Relaxed structures from a DFT study of a free-standing 1.88 nm thick (10-10) film of Ru (P63/mmc); 16 atomic layers, both faces Ru-terminated and cut 0.78 Å above the next layer

They can include metastable forms, forms that only their symmetry keeps from distorting, and reference structures, such as a clean host or a free molecule. Many lattices were held, and may come from another functional.

A film (16 Ru atoms), relaxed in PBEsol:
16
Lattice="2.7087 0 0 0 4.2646 0 0 0 32.2" pbc="T T F"
Ru 0 1.066 7.698
Ru 1.354 3.198 8.358
Ru 1.354 1.066 9.902
Ru 0 3.198 10.661
Ru 0 1.066 12.236
Ru 1.354 3.198 13.002
Ru 1.354 1.066 14.559
Ru 0 3.198 15.329
Ru 0 1.066 16.871
Ru 1.354 3.198 17.641
Ru 1.354 1.066 19.198
Ru 0 3.198 19.964
Ru 0 1.066 21.539
Ru 1.354 3.198 22.298
Ru 1.354 1.066 23.842
Ru 0 3.198 24.502

A film (16 Ru atoms), relaxed in r2SCAN:
16
Lattice="2.7087 0 0 0 4.2646 0 0 0 32.2" pbc="T T F"
Ru 0 1.066 7.602
Ru 1.354 3.198 8.291
Ru 1.354 1.066 9.835
Ru 0 3.198 10.616
Ru 0 1.066 12.195
Ru 1.354 3.198 12.975
Ru 1.354 1.066 14.54
Ru 0 3.198 15.324
Ru 0 1.066 16.876
Ru 1.354 3.198 17.66
Ru 1.354 1.066 19.225
Ru 0 3.198 20.005
Ru 0 1.066 21.584
Ru 1.354 3.198 22.365
Ru 1.354 1.066 23.909
Ru 0 3.198 24.598

A film (16 Ru atoms, net moment 1 μB), relaxed in r2SCAN:
16
Lattice="2.7087 0 0 0 4.2646 0 0 0 32.2" pbc="T T F"
Ru 0 1.066 7.604
Ru 1.354 3.198 8.292
Ru 1.354 1.066 9.836
Ru 0 3.198 10.613
Ru 0 1.066 12.196
Ru 1.354 3.198 12.975
Ru 1.354 1.066 14.539
Ru 0 3.198 15.323
Ru 0 1.066 16.877
Ru 1.354 3.198 17.661
Ru 1.354 1.066 19.225
Ru 0 3.198 20.004
Ru 0 1.066 21.587
Ru 1.354 3.198 22.364
Ru 1.354 1.066 23.908
Ru 0 3.198 24.596
